Relaxed surfaces of InZr3Tc2 (P-3m1)

Miller indices refer to the conventional cell with roughly a = 4.8 Å, c = 5.8 Å. A slab's termination, or an adsorbate's site, needn't be the most stable one. Unless it was free, the lattice is the bulk crystal's, which may come from another functional.

A (11-22) slab (6 In, 12 Tc and 18 Zr atoms), relaxed in r2SCAN+rVV10:
36
Lattice="7.5253 0 0 0 8.1769 0 0 0 26.4575" pbc="T T F"
Zr 7.273 6.826 7.797
Tc 0.069 1.35 8.491
In 4.415 7.693 8.512
Zr 0.655 3.977 8.833
Zr 5.509 2.468 9.254
Tc 1.581 6.761 9.447
In 3.441 4.524 9.466
Zr 2.356 1.428 9.813
Tc 6.2 5.445 9.84
Zr 6.855 8.133 10.603
Tc 0.109 2.68 11.213
Zr 3.979 6.813 11.284
Zr 0.926 5.382 11.636
Tc 4.633 1.311 11.722
Zr 5.335 4.032 12.147
In 1.654 0.075 12.388
Zr 2.533 2.805 12.861
Tc 6.143 6.74 12.96
Tc 3.105 5.526 13.497
Zr 6.716 1.284 13.597
In 0.069 4.013 14.07
Zr 3.914 0.056 14.311
Tc 4.616 2.777 14.736
Zr 0.797 6.883 14.822
Tc 1.614 1.408 15.244
Zr 5.269 5.452 15.174
Zr 2.393 4.132 15.854
Zr 6.893 2.661 16.645
Tc 3.049 6.82 16.617
Tc 0.142 5.504 17.011
In 5.808 7.741 16.992
Zr 3.74 1.62 17.204
Zr 1.069 0.112 17.625
In 4.834 4.572 17.946
Tc 1.654 2.739 17.967
Zr 1.976 5.439 18.661

A (11-20) slab (5 In, 10 Tc and 15 Zr atoms), relaxed in r2SCAN+rVV10:
30
Lattice="5.8603 0 0 0 8.1769 0 0 0 24.4419" pbc="T T F"
In 0 0 7.205
Zr 1.302 2.809 7.454
Zr 4.558 5.368 7.454
Zr 2.93 0 7.63
Tc 3.967 2.633 7.736
Tc 1.893 5.544 7.736
Zr 4.784 1.347 9.83
Tc 1.929 1.385 9.846
In 0 4.088 9.815
Zr 1.076 6.83 9.83
Tc 3.931 6.792 9.846
Zr 2.93 4.088 9.92
In 0 0 12.221
Zr 2.93 0 12.221
Zr 1.107 2.72 12.221
Tc 3.948 2.717 12.221
Tc 1.912 5.46 12.221
Zr 4.754 5.457 12.221
Zr 2.93 4.088 14.521
Zr 4.784 1.347 14.612
Tc 1.929 1.385 14.596
In 0 4.088 14.627
Zr 1.076 6.83 14.612
Tc 3.931 6.792 14.596
Tc 3.967 2.633 16.705
Tc 1.893 5.544 16.705
Zr 2.93 0 16.812
Zr 1.302 2.809 16.988
Zr 4.558 5.368 16.988
In 0 0 17.237

A (0001) slab (6 In, 12 Tc and 18 Zr atoms), relaxed in r2SCAN+rVV10:
36
Lattice="4.7209 0 0 0 8.1769 0 0 0 32.5808" pbc="T T F"
In 0 8.153 7.519
Zr 2.36 1.508 8.685
Zr 0 5.335 8.682
Tc 2.36 6.84 9.497
Tc 0 2.714 9.598
Zr 2.36 4.115 10.382
Zr 0 8.158 10.415
Tc 2.36 1.364 11.437
Tc 0 5.452 11.395
Zr 2.36 6.819 12.222
Zr 0 2.724 12.264
In 2.36 4.1 13.338
In 0 8.168 13.362
Zr 2.36 1.367 14.495
Zr 0 5.449 14.505
Tc 0 2.728 15.282
Tc 2.36 6.812 15.278
Zr 0 0 16.294
Zr 2.36 4.088 16.286
Tc 2.36 1.361 17.299
Tc 0 5.453 17.303
Zr 0 2.721 18.086
Zr 2.36 6.817 18.076
In 2.36 4.097 19.219
In 0 8.165 19.243
Zr 2.36 1.365 20.316
Zr 0 5.447 20.359
Tc 0 2.725 21.144
Tc 2.36 6.813 21.186
Zr 2.36 4.107 22.166
Zr 0 8.15 22.199
Tc 2.36 1.375 22.983
Tc 0 5.426 23.084
Zr 0 2.58 23.896
Zr 2.36 6.931 23.899
In 2.36 4.113 25.062

A (10-10) slab (8 In, 16 Tc and 24 Zr atoms), relaxed in r2SCAN+rVV10:
48
Lattice="5.8603 0 0 0 9.4419 0 0 0 31.3538" pbc="T T F"
In 5.859 0 7.575
Zr 2.933 0 7.771
Zr 4.631 2.545 8.793
Zr 4.631 6.897 8.793
Tc 2.023 2.149 9.015
Tc 2.023 7.292 9.015
Zr 1.229 4.721 10.006
Zr 1.125 0 10.307
Tc 3.993 0 10.268
Tc 4.041 4.721 10.345
In 5.853 2.439 11.506
In 5.853 7.003 11.506
Zr 2.938 2.372 11.607
Zr 2.938 7.07 11.607
Zr 4.771 0 12.933
Tc 1.919 4.721 12.917
Tc 1.95 0 13.007
Zr 4.746 4.721 12.981
Zr 1.119 2.371 14.293
Tc 3.946 2.359 14.327
Zr 1.119 7.071 14.293
Tc 3.946 7.083 14.327
In 0.007 0 15.651
Zr 2.937 0 15.671
Zr 2.923 4.721 15.683
In 5.853 4.721 15.703
Tc 1.914 2.362 17.027
Tc 1.914 7.08 17.027
Zr 4.742 2.35 17.061
Zr 4.742 7.092 17.061
Tc 3.91 4.721 18.346
Zr 1.114 0 18.373
Tc 3.941 0 18.437
Zr 1.089 4.721 18.42
Zr 2.922 2.349 19.747
Zr 2.922 7.093 19.747
In 0.007 2.282 19.848
In 0.007 7.16 19.848
Tc 1.82 0 21.009
Zr 4.735 4.721 21.047
Tc 1.867 4.721 21.086
Zr 4.631 0 21.348
Tc 3.837 2.572 22.339
Tc 3.837 6.87 22.339
Zr 1.229 2.176 22.561
Zr 1.229 7.266 22.561
Zr 2.927 4.721 23.583
In 0.001 4.721 23.778

A (21-32) slab (8 In, 16 Tc and 24 Zr atoms), relaxed in r2SCAN+rVV10:
48
Lattice="7.5253 0 0 -1.602 10.9966 0 0 0 24.7051" pbc="T T F"
In 2.997 2.519 7.473
Zr 5.268 4.496 7.57
Zr 0.282 0.934 7.707
Zr 2.475 7.787 7.747
Tc 4.356 9.598 7.874
Tc -0.221 6.148 7.993
In -0.163 9.21 8.307
Zr 2.278 10.927 8.766
Zr 0.694 3.812 8.934
Tc 5.892 2.033 9.031
Tc 3.058 5.523 9.053
Zr 5.134 7.382 9.105
Tc 1.397 1.263 10.134
Zr 3.588 3.157 10.329
Zr 0.707 6.795 10.265
Zr 5.14 10.357 10.279
In 5.946 4.905 10.383
Tc 2.874 8.593 10.394
In 4.433 0.571 11.614
Zr 6.787 2.397 11.581
Zr 0.459 9.847 11.588
Tc 1.372 4.32 11.698
Zr 3.632 6.148 11.742
Tc 5.883 7.963 11.747
Tc 7.445 0.058 12.958
Zr 2.17 1.874 12.963
Tc 4.431 3.702 13.007
Zr 6.54 5.625 13.124
In 1.369 7.45 13.091
Zr 3.741 9.171 13.117
In -0.144 3.116 14.322
Tc 1.326 10.425 14.311
Zr 5.096 1.226 14.44
Zr 2.215 4.864 14.376
Zr -0.94 8.662 14.426
Tc 4.405 6.759 14.571
Zr 0.669 0.64 15.6
Tc 2.745 2.499 15.652
Tc -0.09 5.988 15.674
Zr 5.108 4.21 15.772
Zr 1.922 8.091 15.939
In 4.363 9.808 16.399
Tc 6.023 1.874 16.712
Tc -0.156 9.42 16.831
Zr 3.327 0.234 16.959
Zr 5.52 7.088 16.999
Zr 0.534 3.526 17.136
In 2.805 5.503 17.232

A (11-21) slab (10 In, 20 Tc and 30 Zr atoms), relaxed in r2SCAN+rVV10:
60
Lattice="7.5253 0 0 1.3596 13.7297 0 0 0 25.9476" pbc="T T F"
In 8.582 13.408 7.455
Zr 2.621 1.436 8.037
Zr 7.148 8.4 8.018
Tc 1.403 10.535 8.542
Tc 4.515 3.656 8.588
Zr 6.536 5.38 8.736
Zr 3.521 12.198 8.741
Tc 4.479 0.141 9.114
Tc 1.328 7.069 9.15
Zr 6.579 2.139 9.188
In 1.52 3.94 9.212
Zr 3.484 8.973 9.17
In 5.954 10.735 9.336
Zr 3.787 5.667 10.081
Zr 8.224 12.474 10.187
Tc 1.545 0.597 10.381
Tc 5.962 7.517 10.371
Zr 3.755 2.472 10.814
Zr 8.193 9.309 10.856
Tc 6.023 4.193 11.214
Tc 2.944 11.03 11.217
Zr 0.637 6.01 11.448
Zr 5.095 12.895 11.486
In 6.058 1.036 11.907
In 2.977 7.874 11.878
Zr 0.909 2.704 12.18
Zr 5.325 9.567 12.21
Tc 2.995 4.584 12.607
Tc 7.439 11.434 12.633
Zr 5.236 6.333 12.957
Zr 2.168 13.225 12.991
Tc 3.049 1.244 13.34
Tc 7.491 8.124 13.315
Zr 2.079 9.991 13.738
Zr 5.136 3.124 13.768
In 7.512 4.792 14.041
In 4.427 11.684 14.069
Zr 2.309 6.663 14.461
Zr 6.767 13.548 14.499
Tc 7.547 1.635 14.734
Tc 4.46 8.528 14.731
Zr 2.289 3.356 15.133
Zr 6.736 10.248 15.092
Tc 4.499 5.231 15.567
Tc 1.442 12.041 15.577
Zr 6.706 7.083 15.76
Zr 2.257 0.161 15.867
In 1.45 8.823 16.612
In 4.525 1.888 16.736
Zr 6.991 3.689 16.759
Tc 1.565 5.687 16.833
Zr 3.92 10.584 16.778
Tc 6.076 12.489 16.798
Zr 7.033 0.448 17.212
Zr 3.883 7.359 17.207
Tc 1.529 2.172 17.36
Tc 6.001 9.023 17.406
Zr 3.424 4.392 17.911
Zr 7.781 11.157 17.929
In 6.348 6.15 18.493

A (21-33) slab (18 In, 36 Tc and 54 Zr atoms), relaxed in r2SCAN+rVV10:
108
Lattice="12.4904 0 0 1.7843 14.9444 0 0 0 25.9074" pbc="T T F"
In 12.161 0.031 7.442
Zr 3.619 5.843 8.016
Zr 4.323 13.502 8.008
In 9.413 1.433 8.17
Tc 7.326 12.968 8.249
Zr 8.973 4.446 8.327
Tc 6.429 5.317 8.295
Zr 9.786 12.066 8.251
Zr 1.639 2.092 8.435
In 4.37 0.98 8.45
In 5.212 8.45 8.484
Zr 2.458 9.479 8.464
Tc 11.686 2.988 8.688
Tc 12.563 10.493 8.747
Zr 7.943 7.221 9.023
Zr 8.897 14.79 9.156
Zr 0.761 5.214 9.342
Tc 10.578 6.221 9.34
Tc 11.529 13.773 9.266
In 9.896 9.298 9.413
Zr 1.626 12.625 9.357
Zr 7.11 10.64 9.526
Zr 6.362 3.058 9.626
Tc 3.508 3.999 9.68
Tc 4.297 11.475 9.651
Tc 2.705 7.172 10.216
Zr 12.497 8.149 10.192
Tc 3.544 14.687 10.241
Zr 11.521 0.759 10.271
Zr 5.404 6.141 10.597
Zr 6.253 13.63 10.551
Tc 8.909 12.525 10.835
Zr 10.626 3.902 10.92
Tc 8.021 5.033 10.881
Zr 11.549 11.435 10.902
In 0.9 2.907 11.128
In 1.771 10.344 11.148
Zr 3.573 1.683 11.36
Zr 4.461 9.161 11.37
Tc 7.116 8.191 11.518
Tc 6.218 0.711 11.569
Zr 9.811 7.117 11.729
Zr 10.703 14.626 11.725
Tc 12.507 5.945 11.992
Tc 13.373 13.429 12.026
Zr 2.694 5.026 12.079
Zr 3.557 12.493 12.069
In 6.305 11.277 12.321
In 5.409 3.782 12.352
Zr 8.078 2.594 12.502
Zr 8.959 10.073 12.505
Tc 11.632 9.1 12.746
Tc 10.75 1.636 12.799
Zr 0.892 0.578 12.954
Zr 1.784 8.05 12.954
Tc 5.309 14.465 13.109
Tc 4.427 7 13.161
Zr 7.1 6.028 13.402
Zr 7.981 13.507 13.406
In 9.754 4.824 13.586
In 10.65 12.319 13.555
Zr 12.502 3.608 13.838
Zr 13.365 11.074 13.829
Tc 2.686 2.672 13.881
Tc 3.552 10.155 13.915
Zr 5.356 1.475 14.183
Zr 6.249 8.984 14.178
Tc 8.056 0.445 14.338
Tc 8.943 7.91 14.389
Zr 11.598 6.939 14.538
Zr 12.486 14.418 14.547
In 1.798 5.757 14.759
In 2.669 13.194 14.779
Zr 4.51 4.666 15.005
Tc 8.039 11.067 15.026
Zr 5.433 12.198 14.987
Tc 7.15 3.575 15.072
Zr 10.655 9.96 15.311
Zr 9.806 2.471 15.356
Zr 2.754 0.397 15.636
Tc 12.515 1.413 15.667
Zr 3.563 7.952 15.715
Tc 13.354 8.929 15.692
Tc 12.551 12.102 16.227
Tc 11.763 4.626 16.256
Zr 9.697 13.043 16.282
Zr 8.949 5.461 16.382
Zr 1.943 3.476 16.55
In 6.163 6.803 16.495
Tc 4.53 2.328 16.641
Tc 5.481 9.88 16.567
Zr 2.808 10.886 16.565
Zr 7.162 1.31 16.751
Zr 8.116 8.88 16.884
Tc 3.496 5.607 17.16
Tc 4.373 13.113 17.219
Zr 1.11 6.621 17.444
In 10.847 7.651 17.424
In 9.904 0.176 17.457
Zr 1.93 14.009 17.472
Tc 9.63 10.783 17.612
Zr 7.086 11.654 17.58
Tc 8.733 3.132 17.659
Zr 6.273 4.035 17.656
In 6.646 14.667 17.737
Zr 11.736 2.599 17.9
Zr 12.44 10.258 17.892
In 2.113 1.125 18.465

A (11-24) slab (9 In, 18 Tc and 27 Zr atoms), relaxed in r2SCAN+rVV10:
54
Lattice="8.1769 0 0 0 11.1127 0 0 0 25.7333" pbc="T T F"
In 0.134 3.174 7.723
Zr 1.481 5.865 7.824
Tc 1.076 0.001 7.908
Zr 7.984 8.6 7.965
Zr 6.861 0.59 8.335
Tc 7.075 6.087 8.48
In 3.944 1.178 8.688
Zr 5.481 3.784 8.832
Tc 5.587 9.224 8.98
Zr 4.288 6.666 9.106
Zr 2.737 9.624 9.323
Tc 2.739 4.222 9.541
Zr 1.333 1.636 10.063
Tc 1.423 7.218 10.057
Zr 0.061 4.628 10.368
In 0.062 10.148 10.418
Tc 6.805 2.147 10.75
Zr 6.812 7.641 10.773
Tc 5.439 5.17 11.199
Zr 5.428 10.815 11.261
Zr 4.061 2.589 11.556
In 4.038 8.239 11.61
Zr 2.765 5.578 11.913
Tc 2.708 0.076 12.023
Tc 1.374 3.138 12.481
Zr 1.372 8.783 12.625
Zr 0 0.624 12.867
In 0 6.181 12.867
Zr 6.804 3.579 13.108
Tc 6.802 9.223 13.252
Tc 5.468 1.173 13.71
Zr 5.412 6.783 13.821
In 4.139 4.122 14.123
Zr 4.116 9.773 14.178
Zr 2.749 1.547 14.472
Tc 2.738 7.192 14.534
Zr 1.365 4.721 14.96
Tc 1.372 10.214 14.983
In 8.115 2.214 15.316
Zr 8.116 7.734 15.365
Tc 6.754 5.144 15.676
Zr 6.844 10.725 15.67
Tc 5.438 8.14 16.193
Zr 5.44 2.738 16.41
Zr 3.889 5.696 16.627
Tc 2.59 3.138 16.753
Zr 2.695 8.578 16.901
In 4.233 0.071 17.045
Tc 1.101 6.275 17.253
Zr 1.316 0.659 17.398
Tc 7.101 1.248 17.826
Zr 0.193 3.762 17.769
Zr 6.695 6.496 17.909
In 8.043 9.188 18.011

A (0001) slab (3 In, 6 Tc and 9 Zr atoms), relaxed in r2SCAN+rVV10 with the first 8 atoms held:
18
Lattice="4.7209 0 0 -2.3605 4.0884 0 0 0 31.4572" pbc="T T F"
Zr 0 2.726 12.237
In 0 0 13.36
Zr 2.36 1.363 14.484
Tc 0 2.726 15.281
Zr 0 0 16.29
Tc 2.36 1.363 17.299
Zr 0 2.726 18.097
In 0 0 19.221
In 0 0 7.407
Zr 2.36 1.363 8.671
Tc 0 2.726 9.513
Zr 0 0 10.413
Tc 2.36 1.363 11.423
Zr 2.36 1.363 20.325
Tc 0 2.726 21.145
Zr 0 0 22.188
Tc 2.36 1.363 22.953
Zr 0 2.726 23.803

A (11-23) slab (14 In, 28 Tc and 42 Zr atoms), relaxed in r2SCAN+rVV10:
84
Lattice="10.06 0 0 3.4138 14.9424 0 0 0 25.5345" pbc="T T F"
Zr 1.342 0.878 7.68
Zr 3.031 13.234 7.783
Zr 6.653 5.925 7.92
In 3.573 5.619 8.085
In 10.127 13.257 8.106
Tc 9.077 0.826 8.476
Tc 5.641 8.453 8.591
In 3.767 2.197 8.743
Tc 1.263 3.555 8.681
Tc 7.855 11.231 8.661
Zr 10.755 6.183 8.95
Zr 3.119 8.738 9.003
Zr 5.201 11.182 9.027
Zr 6.499 1.284 9.142
Zr 8.576 3.631 9.059
Zr 7.331 13.867 9.058
In 10.176 9.105 9.209
Tc 5.806 4.09 9.718
Tc 12.457 11.504 9.715
Tc 4.621 13.968 9.787
Tc 8.042 6.43 9.92
Zr 7.393 9.251 10.419
Zr 0.796 1.792 10.54
Zr 5.103 6.746 10.527
Zr 11.863 14.152 10.53
Zr 9.649 11.748 10.612
Zr 2.965 4.311 10.72
Tc 2.341 6.99 11.239
Tc 9.099 14.489 11.249
Tc 7.96 2.018 11.323
In 10.173 4.57 11.339
Tc 4.597 9.494 11.32
In 6.853 12.042 11.3
Zr 5.107 2.251 11.888
Zr 7.312 4.71 11.941
Zr 11.856 9.71 11.87
Zr 3.969 12.169 11.886
Zr 9.735 7.369 12.041
Zr 6.421 14.854 12.071
Tc 9.041 10.034 12.726
Tc 11.322 12.443 12.737
In 0.091 0.04 12.767
Tc 2.333 2.58 12.798
Tc 4.614 4.989 12.808
In 6.828 7.512 12.767
Zr 7.234 0.169 13.464
Zr 3.921 7.654 13.494
Zr 9.686 2.854 13.649
Zr 6.343 10.313 13.594
Zr 8.548 12.772 13.646
Zr 1.8 5.313 13.664
In 6.803 2.981 14.235
Tc 9.058 5.529 14.215
In 3.482 10.453 14.196
Tc 5.695 13.005 14.212
Tc 4.556 0.534 14.286
Tc 11.315 8.033 14.295
Zr 10.69 10.712 14.814
Zr 4.006 3.275 14.923
Zr 1.792 0.871 15.005
Zr 8.552 8.277 15.007
Zr 12.86 13.231 14.994
Zr 6.262 5.772 15.115
Tc 5.613 8.593 15.614
Tc 9.034 1.055 15.747
Tc 1.198 3.519 15.82
Tc 7.849 10.933 15.817
In 3.479 5.918 16.325
Zr 7.157 13.739 16.392
Zr 6.325 1.156 16.476
Zr 8.454 3.841 16.507
Zr 10.537 6.285 16.532
Zr 5.079 11.392 16.476
Zr 2.901 8.84 16.585
In 9.888 12.826 16.791
Tc 5.8 3.792 16.873
Tc 8.014 6.57 16.943
Tc 12.392 11.468 16.854
Tc 4.578 14.197 17.058
In 3.528 1.766 17.428
In 10.082 9.404 17.449
Zr 7.002 9.098 17.615
Zr 0.564 1.789 17.751
Zr 12.313 14.145 17.855

A (10-12) slab (5 In, 10 Tc and 15 Zr atoms), relaxed in r2SCAN+rVV10:
30
Lattice="4.7209 0 0 0 10.06 0 0 0 24.7655" pbc="T T F"
In 0 3.466 7.362
Zr 2.36 1.66 7.576
Zr 2.36 8.419 7.6
Zr 2.36 5.305 7.735
Tc 0 6.8 7.833
Tc 0 0.089 7.923
Tc 2.36 3.448 9.901
Zr 0 8.415 9.947
In 2.36 0.068 10.013
Zr 0 5.115 9.962
Zr 0 1.857 10.06
Tc 2.36 6.831 10.058
Zr 2.36 5.051 12.227
Tc 0 0.114 12.393
Zr 2.36 1.798 12.383
Tc 0 3.481 12.372
In 0 6.828 12.383
Zr 2.36 8.604 12.539
Zr 0 1.738 14.706
Tc 2.36 6.824 14.708
In 2.36 3.527 14.752
Zr 0 5.24 14.818
Zr 0 8.54 14.803
Tc 2.36 0.147 14.864
Tc 0 3.506 16.842
Tc 0 6.855 16.932
Zr 2.36 8.35 17.031
Zr 2.36 1.936 17.189
Zr 2.36 5.236 17.166
In 0 0.129 17.404

A (12-32) slab (8 In, 16 Tc and 24 Zr atoms), relaxed in r2SCAN+rVV10:
48
Lattice="7.5253 0 0 1.602 10.9966 0 0 0 26.4206" pbc="T T F"
Tc 4.53 1.383 7.937
In 5.91 4.663 8.243
Zr 1.921 8.05 8.204
Zr 6.927 9.925 8.542
Zr 2.387 0.261 8.86
Tc 3.182 5.78 9.162
Zr 6.591 1.656 9.307
In 4.606 8.402 9.431
Tc 7.495 7.219 9.5
Zr 3.816 3.094 9.808
Zr 0.907 4.629 9.977
Tc 1.568 9.967 10.175
Tc 4.453 0.391 10.752
Zr 5.177 5.846 10.834
In 1.446 1.893 11.116
Zr 2.335 7.318 11.233
Tc 6.028 3.24 11.609
Zr 6.85 8.795 11.579
Zr 3.699 10.098 12.05
Tc 2.966 4.654 12.14
Zr 6.712 0.602 12.498
In 7.588 6.007 12.512
Zr 3.819 2.092 12.914
Tc 4.545 7.509 13.004
Tc 1.499 8.921 13.416
Zr 0.623 3.341 13.507
Zr 5.256 4.831 13.922
In 5.982 10.422 13.909
Tc 1.476 0.779 14.281
Zr 2.345 6.331 14.371
Tc 5.94 2.193 14.812
Zr 6.72 7.634 14.841
Zr 3.709 9.111 15.188
In 2.996 3.54 15.305
Zr 8.393 10.584 15.586
Tc 7.515 5.042 15.668
Tc 4.476 6.462 16.246
Zr 3.536 0.804 16.443
Zr 0.627 2.339 16.613
Tc 6.075 9.211 16.921
In 1.438 8.027 16.989
Zr 5.377 3.777 17.114
Tc 2.862 10.65 17.259
Zr 2.056 5.172 17.56
Zr 6.643 6.505 17.878
In 6.057 0.77 18.178
Zr 4.123 8.38 18.216
Tc 7.438 4.05 18.483
